Relaxed structures from a DFT study of Zn substituting for Al at the (101)[010] symmetric tilt grain boundary in θ-CuAl2

They can include metastable forms and reference structures, such as a clean host or a free molecule. Learned potentials proposed many of the starting structures, and made any amorphous part.

A periodic cell (Al63Cu32Zn), relaxed in r2SCAN:
96
Lattice="12.0028 0 0 0 12.0028 0 0 0 9.5995" pbc="T T T"
Al 2.052 0.945 0
Al 5.053 2.038 0
Al 11.067 2.061 0.001
Al 3.95 5.031 0
Al 5.042 8.039 -0.001
Al 9.957 11.045 -0.001
Cu 0 0 1.199
Cu 3.011 2.982 1.198
Cu 9.006 2.998 1.198
Cu 5.997 5.993 1.199
Cu 11.989 6.01 1.197
Cu 2.996 8.994 1.199
Cu 8.997 8.999 1.199
Cu 6.003 11.995 1.199
Al 3.955 0.945 2.398
Al 9.954 0.949 2.4
Al 0.958 2.042 2.396
Al 6.96 2.039 2.399
Al 5.044 3.947 2.399
Al 11.049 3.956 2.395
Al 2.034 5.03 2.381
Al 8.043 5.041 2.4
Al 3.947 6.944 2.396
Al 9.95 6.951 2.397
Al 0.951 8.042 2.399
Al 6.952 8.04 2.401
Al 5.043 9.95 2.4
Al 11.043 9.956 2.399
Al 2.043 11.041 2.4
Al 8.045 11.042 2.399
Cu 2.997 2.994 3.597
Cu 9.004 2.996 3.599
Cu 5.994 5.994 3.599
Cu 12 5.994 3.596
Cu 2.998 8.993 3.598
Cu 9 8.996 3.599
Cu 6 11.997 3.599
Cu 12.001 12 3.6
Al 2.045 0.947 4.799
Al 8.046 0.951 4.799
Al 5.043 2.04 4.799
Al 11.047 2.042 4.8
Al 6.953 3.947 4.799
Al 0.954 3.951 4.797
Al 3.951 5.037 4.798
Al 9.953 5.043 4.798
Al 2.041 6.948 4.798
Al 8.039 6.953 4.799
Al 5.044 8.04 4.799
Al 11.045 8.04 4.798
Al 0.951 9.951 4.798
Al 6.954 9.951 4.798
Al 3.957 11.037 4.798
Al 9.955 11.044 4.799
Cu 2.995 2.995 6
Cu 9.002 2.997 5.999
Cu 5.996 5.993 5.998
Cu 12.002 5.994 5.999
Cu 2.997 8.993 5.998
Cu 8.999 8.997 5.998
Cu -0.001 12 6
Cu 6.001 11.997 5.997
Al 3.955 0.945 7.197
Al 9.955 0.95 7.198
Al 0.958 2.043 7.203
Al 6.96 2.039 7.199
Al 5.045 3.947 7.197
Al 11.049 3.956 7.202
Al 2.035 5.032 7.215
Al 8.043 5.041 7.199
Al 3.948 6.946 7.2
Al 9.95 6.952 7.197
Al 0.951 8.042 7.196
Al 6.953 8.039 7.197
Al 5.044 9.95 7.197
Al 11.044 9.956 7.2
Al 2.043 11.042 7.199
Al 8.045 11.042 7.199
Cu 12.001 0.001 8.4
Cu 3.014 2.982 8.398
Cu 9.008 2.997 8.399
Cu 5.995 5.993 8.399
Cu 11.988 6.011 8.397
Cu 2.998 8.994 8.397
Cu 8.999 8.999 8.398
Cu 6.002 11.996 8.398
Al 8.048 0.953 9.598
Zn 0.973 3.97 9.594
Al 6.96 3.951 9.598
Al 9.952 5.05 9.598
Al 2.034 6.949 9.597
Al 8.036 6.957 9.598
Al 11.043 8.05 9.598
Al 6.952 9.949 9.597
Al 0.954 9.957 9.598
Al 3.961 11.034 9.598

A periodic cell (Al111Cu56Zn), relaxed in r2SCAN with the first 28 atoms held:
168
Lattice="9.0021 -3.8423 0 6.0014 7.6847 0 0 0 26.5595" pbc="T T T"
Cu 6.043 -1.487 0
Al 4.078 0.1 0
Al 10.079 0.101 0
Al 1.006 0.968 0
Al 7.007 0.969 0
Cu 3.042 2.355 0
Cu 9.043 2.356 0
Al 7.079 3.943 0
Al 13.08 3.943 0
Al 4.006 4.811 0
Al 10.007 4.811 0
Cu 6.042 6.198 0
Al 8.067 -1.391 1.569
Al 5.066 2.451 1.569
Al 11.068 2.452 1.569
Al 8.067 6.294 1.569
Cu 8.968 -3.787 1.955
Cu 5.968 0.055 1.955
Cu 11.969 0.055 1.955
Cu 8.968 3.897 1.955
Cu 8.968 -3.787 24.604
Cu 5.968 0.055 24.604
Cu 11.969 0.055 24.604
Cu 8.968 3.897 24.604
Al 8.067 -1.391 24.991
Al 5.066 2.451 24.991
Al 11.068 2.452 24.991
Al 8.067 6.294 24.991
Al 2.099 1.588 2.37
Al 8.101 1.588 2.369
Al 5.1 5.431 2.369
Al 11.101 5.431 2.369
Al 3.967 0.08 3.511
Al 9.969 0.08 3.511
Al 6.968 3.922 3.51
Al 12.969 3.923 3.511
Cu 9.001 -2.253 3.816
Cu 6.001 1.589 3.816
Cu 12.002 1.589 3.815
Cu 9.002 5.431 3.816
Al 6.958 -0.758 4.179
Al 3.956 3.084 4.179
Al 9.958 3.084 4.179
Al 6.957 6.927 4.178
Al 2.046 1.589 5.373
Al 8.049 1.587 5.373
Al 5.048 5.431 5.371
Al 11.049 5.431 5.372
Cu 3.001 -0.759 5.707
Cu 9.004 -0.76 5.707
Cu 6.003 3.082 5.706
Cu 12.003 3.082 5.705
Al 8.052 -3.101 6.046
Al 5.053 0.739 6.046
Al 11.054 0.74 6.047
Al 8.054 4.582 6.046
Al 6.962 -0.754 7.247
Al 3.96 3.087 7.245
Al 9.961 3.086 7.243
Al 6.96 6.932 7.243
Cu 3.01 0.746 7.585
Cu 9.013 0.741 7.587
Cu 6.01 4.586 7.583
Cu 12.013 4.587 7.583
Al 3.965 -1.604 7.916
Al 9.968 -1.603 7.924
Al 6.967 2.237 7.917
Al 12.966 2.238 7.915
Al 8.06 -3.097 9.113
Al 5.057 0.74 9.109
Al 11.059 0.739 9.12
Al 8.056 4.582 9.11
Cu 6.015 -1.606 9.473
Cu 3.011 2.237 9.479
Cu 9.014 2.233 9.474
Cu 6.012 6.08 9.469
Al 2.04 -0.092 9.779
Al 8.066 -0.115 9.79
Al 5.047 3.745 9.78
Al 11.045 3.745 9.775
Al 3.908 -1.609 10.915
Al 6.914 2.23 10.916
Al 12.913 2.236 10.919
Al 9.943 -1.605 10.982
Cu 6.045 -0.075 11.33
Cu 3.061 3.779 11.335
Cu 9.044 3.765 11.329
Cu 6.043 7.608 11.328
Al 6.932 -2.476 11.72
Al 3.937 1.374 11.715
Al 9.949 1.358 11.727
Al 6.938 5.208 11.718
Cu 8.941 -2.394 13.285
Zn 11.038 -1.052 13.282
Al 4.974 -0.961 13.283
Al 1.924 -0.125 13.295
Al 7.925 -0.128 13.297
Cu 5.962 1.469 13.285
Cu 11.97 1.469 13.285
Al 8.02 2.83 13.283
Al 14.007 2.849 13.283
Al 4.926 3.725 13.294
Al 10.935 3.719 13.296
Cu 8.965 5.298 13.285
Al 9.947 1.353 14.843
Al 6.931 -2.481 14.851
Al 3.935 1.368 14.855
Al 6.935 5.202 14.853
Cu 6.042 -0.075 15.242
Cu 3.057 3.778 15.236
Cu 9.041 3.765 15.243
Cu 6.039 7.607 15.243
Al 9.943 -1.603 15.581
Al 6.914 2.233 15.649
Al 12.913 2.238 15.645
Al 3.907 -1.607 15.651
Al 2.04 -0.093 16.783
Al 8.068 -0.116 16.771
Al 5.047 3.744 16.783
Al 11.046 3.744 16.787
Cu 6.015 -1.606 17.095
Cu 3.01 2.237 17.088
Cu 9.013 2.232 17.094
Cu 6.011 6.08 17.099
Al 11.055 0.737 17.448
Al 8.056 -3.099 17.456
Al 5.052 0.741 17.459
Al 8.051 4.581 17.459
Al 9.97 -1.602 18.644
Al 3.966 -1.604 18.65
Al 6.968 2.239 18.651
Al 12.967 2.239 18.652
Cu 3.008 0.744 18.977
Cu 9.011 0.74 18.977
Cu 6.007 4.585 18.981
Cu 12.01 4.585 18.981
Al 6.964 -0.756 19.32
Al 3.961 3.085 19.32
Al 9.962 3.085 19.323
Al 6.962 6.93 19.322
Al 8.049 -3.102 20.517
Al 5.047 0.741 20.517
Al 11.05 0.739 20.516
Al 8.049 4.582 20.517
Cu 3.001 -0.759 20.857
Cu 9.004 -0.759 20.859
Cu 6.003 3.082 20.859
Cu 12.003 3.082 20.86
Al 2.043 1.586 21.188
Al 8.047 1.586 21.189
Al 5.044 5.428 21.191
Al 11.046 5.429 21.19
Al 6.961 -0.758 22.383
Al 3.959 3.084 22.383
Al 9.96 3.084 22.384
Al 6.96 6.927 22.383
Cu 9 -2.255 22.746
Cu 6 1.587 22.746
Cu 12.001 1.587 22.746
Cu 9 5.43 22.746
Al 3.965 0.08 23.054
Al 9.966 0.08 23.056
Al 6.966 3.922 23.055
Al 12.967 3.921 23.056
Al 2.099 1.586 24.193
Al 8.101 1.586 24.193
Al 5.1 5.428 24.194
Al 11.101 5.427 24.193

A periodic cell (Al111Cu56Zn), relaxed in r2SCAN with the first 28 atoms held:
168
Lattice="9.0021 -3.8423 0 6.0014 7.6847 0 0 0 26.5595" pbc="T T T"
Cu 6.043 -1.487 0
Al 4.078 0.1 0
Al 10.079 0.101 0
Al 1.006 0.968 0
Al 7.007 0.969 0
Cu 3.042 2.355 0
Cu 9.043 2.356 0
Al 7.079 3.943 0
Al 13.08 3.943 0
Al 4.006 4.811 0
Al 10.007 4.811 0
Cu 6.042 6.198 0
Al 8.067 -1.391 1.569
Al 5.066 2.451 1.569
Al 11.068 2.452 1.569
Al 8.067 6.294 1.569
Cu 8.968 -3.787 1.955
Cu 5.968 0.055 1.955
Cu 11.969 0.055 1.955
Cu 8.968 3.897 1.955
Cu 8.968 -3.787 24.604
Cu 5.968 0.055 24.604
Cu 11.969 0.055 24.604
Cu 8.968 3.897 24.604
Al 8.067 -1.391 24.991
Al 5.066 2.451 24.991
Al 11.068 2.452 24.991
Al 8.067 6.294 24.991
Al 2.101 1.589 2.369
Al 8.103 1.589 2.368
Al 5.101 5.433 2.368
Al 11.103 5.432 2.368
Al 3.97 0.083 3.51
Al 9.972 0.084 3.509
Al 6.971 3.926 3.508
Al 12.972 3.927 3.509
Cu 9.005 -2.25 3.815
Cu 6.005 1.591 3.814
Cu 12.006 1.593 3.813
Cu 9.005 5.435 3.814
Al 6.962 -0.755 4.178
Al 3.963 3.09 4.177
Al 9.963 3.089 4.177
Al 6.962 6.93 4.177
Al 2.053 1.593 5.368
Al 8.056 1.591 5.369
Al 5.054 5.435 5.365
Al 11.054 5.436 5.369
Cu 3.007 -0.754 5.706
Cu 9.01 -0.755 5.704
Cu 6.011 3.086 5.703
Cu 12.011 3.09 5.704
Al 8.06 -3.094 6.048
Al 5.059 0.743 6.043
Al 11.06 0.747 6.041
Al 8.061 4.587 6.042
Al 6.969 -0.748 7.243
Al 3.969 3.095 7.236
Al 9.968 3.092 7.242
Al 6.968 6.939 7.244
Cu 9.022 0.747 7.581
Cu 3.017 0.751 7.584
Cu 6.021 4.594 7.579
Cu 12.02 4.594 7.583
Al 3.97 -1.598 7.917
Al 9.982 -1.595 7.917
Al 6.975 2.241 7.912
Al 12.979 2.249 7.909
Al 8.07 -3.09 9.119
Al 5.066 0.742 9.109
Al 11.073 0.747 9.106
Al 8.06 4.587 9.111
Cu 6.02 -1.603 9.473
Cu 3.04 2.249 9.463
Cu 9.02 2.234 9.471
Cu 6.02 6.089 9.469
Al 2.04 -0.076 9.783
Al 8.066 -0.11 9.777
Al 11.049 3.749 9.773
Al 5.058 3.756 9.769
Al 3.909 -1.605 10.911
Zn 9.913 -1.612 10.903
Al 6.917 2.231 10.911
Al 12.918 2.237 10.91
Cu 6.057 -0.077 11.333
Cu 3.068 3.777 11.325
Cu 9.047 3.769 11.331
Cu 6.039 7.6 11.341
Al 6.936 -2.48 11.724
Al 3.938 1.379 11.712
Al 9.943 1.366 11.711
Al 6.932 5.212 11.719
Al 10.963 -0.987 13.241
Cu 8.942 -2.394 13.3
Al 4.987 -0.979 13.282
Al 1.912 -0.124 13.303
Al 7.928 -0.129 13.323
Cu 5.964 1.464 13.284
Cu 11.957 1.461 13.28
Al 8.001 2.852 13.283
Al 13.99 2.851 13.287
Al 4.921 3.719 13.309
Al 10.925 3.72 13.31
Cu 8.958 5.307 13.285
Al 3.923 1.364 14.843
Al 6.922 -2.484 14.858
Al 9.931 1.36 14.854
Al 6.923 5.198 14.853
Cu 6.027 -0.076 15.245
Cu 3.022 3.753 15.227
Cu 9.034 3.764 15.243
Cu 6.026 7.598 15.251
Al 3.902 -1.61 15.648
Al 9.904 -1.613 15.629
Al 6.903 2.233 15.648
Al 12.899 2.223 15.647
Al 2.031 -0.105 16.786
Al 8.04 -0.108 16.784
Al 5.03 3.736 16.782
Al 11.038 3.737 16.786
Cu 6.002 -1.61 17.099
Cu 2.996 2.23 17.092
Cu 9.001 2.23 17.098
Cu 5.998 6.069 17.1
Al 8.042 -3.108 17.462
Al 5.039 0.738 17.457
Al 11.042 0.732 17.454
Al 8.042 4.577 17.461
Al 9.958 -1.608 18.65
Al 3.957 -1.608 18.653
Al 6.957 2.232 18.653
Al 12.956 2.23 18.653
Cu 2.998 0.737 18.979
Cu 9.001 0.736 18.982
Cu 5.999 4.577 18.982
Cu 12 4.578 18.983
Al 6.955 -0.762 19.324
Al 3.954 3.078 19.321
Al 9.954 3.079 19.325
Al 6.953 6.921 19.325
Al 8.043 -3.107 20.518
Al 5.042 0.737 20.516
Al 11.044 0.735 20.519
Al 8.043 4.578 20.519
Cu 2.996 -0.763 20.86
Cu 8.997 -0.764 20.861
Cu 5.997 3.078 20.861
Cu 11.998 3.078 20.861
Al 2.039 1.584 21.19
Al 8.041 1.583 21.191
Al 5.039 5.424 21.191
Al 11.042 5.426 21.192
Al 6.956 -0.762 22.385
Al 3.955 3.081 22.384
Al 9.956 3.08 22.384
Al 6.957 6.923 22.384
Cu 8.998 -2.257 22.746
Cu 5.997 1.585 22.746
Cu 11.997 1.585 22.747
Cu 8.998 5.428 22.746
Al 3.962 0.077 23.057
Al 9.964 0.077 23.056
Al 6.963 3.919 23.055
Al 12.964 3.919 23.057
Al 2.097 1.585 24.194
Al 8.1 1.585 24.193
Al 5.098 5.428 24.193
Al 11.1 5.427 24.194

A periodic cell (Al111Cu56Zn), relaxed in r2SCAN with the first 28 atoms held:
168
Lattice="9.0021 -3.8423 0 6.0014 7.6847 0 0 0 26.5595" pbc="T T T"
Cu 6.043 -1.487 0
Al 4.078 0.1 0
Al 10.079 0.101 0
Al 1.006 0.968 0
Al 7.007 0.969 0
Cu 3.042 2.355 0
Cu 9.043 2.356 0
Al 7.079 3.943 0
Al 13.08 3.943 0
Al 4.006 4.811 0
Al 10.007 4.811 0
Cu 6.042 6.198 0
Al 8.067 -1.391 1.569
Al 5.066 2.451 1.569
Al 11.068 2.452 1.569
Al 8.067 6.294 1.569
Cu 8.968 -3.787 1.955
Cu 5.968 0.055 1.955
Cu 11.969 0.055 1.955
Cu 8.968 3.897 1.955
Cu 8.968 -3.787 24.604
Cu 5.968 0.055 24.604
Cu 11.969 0.055 24.604
Cu 8.968 3.897 24.604
Al 8.067 -1.391 24.991
Al 5.066 2.451 24.991
Al 11.068 2.452 24.991
Al 8.067 6.294 24.991
Al 2.1 1.588 2.368
Al 8.101 1.588 2.368
Al 5.1 5.431 2.368
Al 11.102 5.431 2.368
Al 3.967 0.081 3.509
Al 9.968 0.08 3.508
Al 6.968 3.923 3.509
Al 12.969 3.923 3.509
Cu 9.001 -2.253 3.813
Cu 6.001 1.589 3.814
Cu 12.002 1.589 3.814
Cu 9.001 5.432 3.813
Al 6.957 -0.758 4.177
Al 3.957 3.085 4.177
Al 9.958 3.085 4.177
Al 6.957 6.927 4.177
Al 2.047 1.589 5.369
Al 8.049 1.589 5.369
Al 5.048 5.431 5.369
Al 11.048 5.431 5.369
Cu 3.001 -0.759 5.703
Cu 9.004 -0.76 5.702
Cu 6.002 3.084 5.703
Cu 12.003 3.082 5.703
Al 8.052 -3.103 6.043
Al 5.051 0.74 6.044
Al 11.054 0.74 6.043
Al 8.053 4.583 6.042
Al 6.96 -0.755 7.237
Al 3.961 3.088 7.242
Al 9.96 3.088 7.241
Al 6.959 6.931 7.239
Cu 3.008 0.745 7.581
Cu 9.012 0.746 7.578
Cu 6.013 4.587 7.581
Cu 12.011 4.587 7.58
Al 3.963 -1.604 7.913
Al 9.965 -1.602 7.913
Al 6.969 2.24 7.912
Al 12.968 2.239 7.912
Al 8.056 -3.104 9.106
Al 5.055 0.745 9.1
Al 11.058 0.742 9.107
Al 8.059 4.583 9.111
Cu 6.014 -1.606 9.467
Cu 3.011 2.239 9.471
Cu 9.014 2.235 9.472
Cu 6.016 6.079 9.469
Al 2.051 -0.099 9.775
Al 8.043 -0.097 9.766
Al 5.047 3.747 9.776
Al 11.05 3.744 9.775
Al 3.919 -1.61 10.924
Al 9.914 -1.605 10.916
Al 6.91 2.238 10.919
Al 12.919 2.241 10.918
Cu 6.03 -0.065 11.311
Cu 3.051 3.773 11.33
Cu 9.052 3.768 11.33
Cu 6.054 7.611 11.326
Al 6.965 -2.447 11.719
Al 3.947 1.378 11.722
Al 9.95 1.374 11.72
Al 6.951 5.213 11.72
Cu 8.99 -2.382 13.284
Al 5.039 -0.991 13.283
Al 10.994 -0.964 13.283
Al 1.947 -0.121 13.294
Zn 7.991 -0.089 13.291
Cu 5.979 1.458 13.285
Cu 11.984 1.474 13.285
Al 8.03 2.822 13.283
Al 14.017 2.864 13.283
Al 4.946 3.719 13.293
Al 10.949 3.73 13.294
Cu 8.983 5.306 13.285
Al 3.945 1.373 14.847
Al 6.948 5.207 14.849
Al 6.966 -2.45 14.851
Al 9.95 1.37 14.852
Cu 3.048 3.773 15.241
Cu 9.049 3.768 15.241
Cu 6.051 7.612 15.245
Cu 6.028 -0.065 15.26
Al 3.919 -1.608 15.642
Al 9.913 -1.602 15.649
Al 6.911 2.241 15.646
Al 12.919 2.243 15.647
Al 2.051 -0.098 16.787
Al 8.044 -0.098 16.796
Al 5.047 3.748 16.787
Al 11.051 3.743 16.787
Cu 6.014 -1.606 17.099
Cu 3.011 2.239 17.096
Cu 9.014 2.235 17.096
Cu 6.016 6.079 17.097
Al 8.053 -3.104 17.462
Al 5.05 0.744 17.469
Al 11.054 0.742 17.46
Al 8.055 4.582 17.457
Al 3.965 -1.603 18.655
Al 9.967 -1.6 18.653
Al 6.97 2.242 18.655
Al 12.97 2.241 18.655
Cu 3.006 0.744 18.983
Cu 9.01 0.745 18.986
Cu 6.011 4.587 18.982
Cu 12.009 4.586 18.984
Al 6.963 -0.756 19.328
Al 3.963 3.087 19.324
Al 9.963 3.087 19.325
Al 6.961 6.931 19.326
Al 8.048 -3.101 20.52
Al 5.048 0.742 20.518
Al 11.05 0.74 20.52
Al 8.05 4.583 20.52
Cu 3.001 -0.758 20.862
Cu 9.004 -0.759 20.863
Cu 6.002 3.085 20.861
Cu 12.004 3.083 20.862
Al 2.044 1.588 21.192
Al 8.045 1.587 21.193
Al 5.045 5.43 21.192
Al 11.045 5.429 21.193
Al 6.96 -0.758 22.385
Al 3.96 3.085 22.385
Al 9.961 3.085 22.385
Al 6.96 6.927 22.385
Cu 9 -2.254 22.748
Cu 5.999 1.588 22.747
Cu 12.001 1.588 22.748
Cu 9 5.431 22.748
Al 3.964 0.081 23.058
Al 9.966 0.08 23.058
Al 6.966 3.922 23.057
Al 12.967 3.922 23.057
Al 2.099 1.587 24.195
Al 8.1 1.586 24.194
Al 5.1 5.428 24.193
Al 11.101 5.429 24.194

A periodic cell (Al111Cu56Zn), relaxed in r2SCAN with the first 28 atoms held:
168
Lattice="9.0021 -3.8423 0 6.0014 7.6847 0 0 0 26.5595" pbc="T T T"
Cu 6.043 -1.487 0
Al 4.078 0.1 0
Al 10.079 0.101 0
Al 1.006 0.968 0
Al 7.007 0.969 0
Cu 3.042 2.355 0
Cu 9.043 2.356 0
Al 7.079 3.943 0
Al 13.08 3.943 0
Al 4.006 4.811 0
Al 10.007 4.811 0
Cu 6.042 6.198 0
Al 8.067 -1.391 1.569
Al 5.066 2.451 1.569
Al 11.068 2.452 1.569
Al 8.067 6.294 1.569
Cu 8.968 -3.787 1.955
Cu 5.968 0.055 1.955
Cu 11.969 0.055 1.955
Cu 8.968 3.897 1.955
Cu 8.968 -3.787 24.604
Cu 5.968 0.055 24.604
Cu 11.969 0.055 24.604
Cu 8.968 3.897 24.604
Al 8.067 -1.391 24.991
Al 5.066 2.451 24.991
Al 11.068 2.452 24.991
Al 8.067 6.294 24.991
Al 2.101 1.588 2.368
Al 8.101 1.59 2.369
Al 5.103 5.431 2.368
Al 11.102 5.432 2.369
Al 3.969 0.083 3.511
Al 9.971 0.083 3.509
Al 6.97 3.924 3.507
Al 12.971 3.926 3.508
Cu 9.004 -2.252 3.814
Cu 6.003 1.589 3.816
Cu 12.005 1.591 3.813
Cu 9.004 5.434 3.813
Al 6.96 -0.756 4.179
Al 3.961 3.087 4.177
Al 9.962 3.088 4.176
Al 6.961 6.928 4.176
Al 2.052 1.589 5.367
Al 8.053 1.59 5.367
Al 5.053 5.431 5.367
Al 11.053 5.435 5.371
Cu 3.005 -0.757 5.705
Cu 9.007 -0.756 5.703
Cu 6.008 3.083 5.703
Cu 12.011 3.086 5.703
Al 8.055 -3.094 6.043
Al 5.063 0.735 6.048
Al 11.063 0.741 6.041
Al 8.056 4.586 6.04
Al 3.968 3.085 7.241
Al 9.969 3.093 7.235
Al 6.96 6.934 7.243
Al 6.975 -0.748 7.26
Cu 3.013 0.746 7.582
Cu 9.027 0.757 7.57
Cu 6.016 4.586 7.58
Cu 12.018 4.592 7.581
Al 3.966 -1.605 7.914
Al 9.967 -1.598 7.908
Al 6.977 2.235 7.911
Al 12.974 2.242 7.911
Al 8.056 -3.095 9.106
Al 5.058 0.734 9.113
Al 11.06 0.747 9.1
Al 8.057 4.583 9.111
Cu 6.001 -1.614 9.476
Cu 3.008 2.237 9.469
Cu 9.024 2.247 9.458
Cu 6.012 6.08 9.471
Al 2.042 -0.095 9.776
Zn 8.032 -0.081 9.773
Al 5.051 3.738 9.776
Al 11.047 3.744 9.774
Al 3.906 -1.617 10.917
Al 9.88 -1.59 10.895
Al 6.922 2.211 10.904
Al 12.912 2.229 10.911
Cu 6.032 -0.085 11.335
Cu 3.038 3.766 11.324
Cu 9.042 3.761 11.331
Cu 6.043 7.615 11.328
Al 6.923 -2.478 11.718
Al 3.931 1.369 11.717
Al 9.927 1.367 11.71
Al 6.932 5.21 11.716
Cu 8.955 -2.378 13.28
Al 4.99 -0.986 13.286
Al 10.988 -0.987 13.272
Al 1.92 -0.122 13.298
Al 7.921 -0.122 13.315
Cu 5.958 1.462 13.281
Cu 11.959 1.462 13.279
Al 7.989 2.856 13.28
Al 13.99 2.861 13.279
Al 4.924 3.72 13.298
Al 10.925 3.718 13.309
Cu 8.958 5.304 13.284
Al 9.931 1.363 14.849
Al 6.928 -2.482 14.855
Al 3.929 1.363 14.852
Al 6.927 5.204 14.852
Cu 6.03 -0.077 15.246
Cu 3.03 3.764 15.236
Cu 9.033 3.763 15.241
Cu 6.033 7.607 15.24
Al 9.904 -1.609 15.642
Al 6.901 2.233 15.648
Al 12.905 2.231 15.646
Al 3.902 -1.612 15.653
Al 2.034 -0.102 16.786
Al 8.038 -0.104 16.785
Al 5.035 3.741 16.785
Al 11.04 3.739 16.786
Cu 6.003 -1.611 17.099
Cu 3.001 2.233 17.094
Cu 9.003 2.232 17.096
Cu 6.002 6.075 17.096
Al 8.044 -3.106 17.459
Al 5.042 0.738 17.46
Al 11.044 0.737 17.456
Al 8.043 4.579 17.459
Al 3.958 -1.609 18.654
Al 9.96 -1.607 18.651
Al 6.959 2.235 18.652
Al 12.96 2.234 18.652
Cu 3 0.739 18.981
Cu 9.002 0.738 18.981
Cu 6.002 4.581 18.981
Cu 12.003 4.58 18.983
Al 6.956 -0.761 19.325
Al 3.956 3.082 19.323
Al 9.957 3.081 19.325
Al 6.956 6.924 19.324
Al 8.044 -3.106 20.519
Al 5.043 0.738 20.518
Al 11.045 0.737 20.518
Al 8.045 4.579 20.518
Cu 2.997 -0.762 20.861
Cu 8.998 -0.762 20.86
Cu 5.998 3.08 20.86
Cu 11.999 3.079 20.861
Al 2.04 1.585 21.19
Al 8.041 1.584 21.19
Al 5.041 5.426 21.191
Al 11.042 5.426 21.192
Al 6.957 -0.761 22.384
Al 3.956 3.082 22.384
Al 9.958 3.082 22.384
Al 6.957 6.924 22.384
Cu 8.998 -2.257 22.747
Cu 5.997 1.586 22.746
Cu 11.998 1.586 22.747
Cu 8.998 5.428 22.747
Al 3.963 0.078 23.057
Al 9.964 0.078 23.056
Al 6.964 3.92 23.055
Al 12.965 3.92 23.057
Al 2.097 1.585 24.194
Al 8.1 1.585 24.193
Al 5.099 5.427 24.193
Al 11.1 5.427 24.194
